Relaxed structures from a DFT study of gaseous SnBr4; name: tin tetrabromide

They can include metastable forms and fragments. An ion may have rearranged or come apart. Learned potentials proposed many of the starting structures.

The neutral form of SnBr4 (4 Br and 1 Sn atoms, singlet), relaxed in ωB97X-D3(BJ):
5
pbc="F F F"
Sn -0.001 -0.002 0
Br -1.606 -1.096 -1.446
Br 2.173 -0.001 -1.068
Br -0.7 2.282 0.403
Br 0.134 -1.183 2.111

The cation of SnBr4 (4 Br and 1 Sn atoms, charge +1, doublet), relaxed in ωB97X-D3(BJ):
5
pbc="F F F"
Sn -0.032 -0.338 -0.059
Br -0.139 -1.135 -2.29
Br 1.61 1.521 0.263
Br -1.299 1.788 0.309
Br -0.14 -1.836 1.776

The anion of SnBr4 (4 Br and 1 Sn atoms, charge -1, doublet), relaxed in ωB97X-D3(BJ):
5
pbc="F F F"
Sn -0.234 0.116 -0.097
Br -1.575 -1.611 -1.593
Br 2.103 0 -1.081
Br -0.4 2.64 0.685
Br 0.107 -1.145 2.086
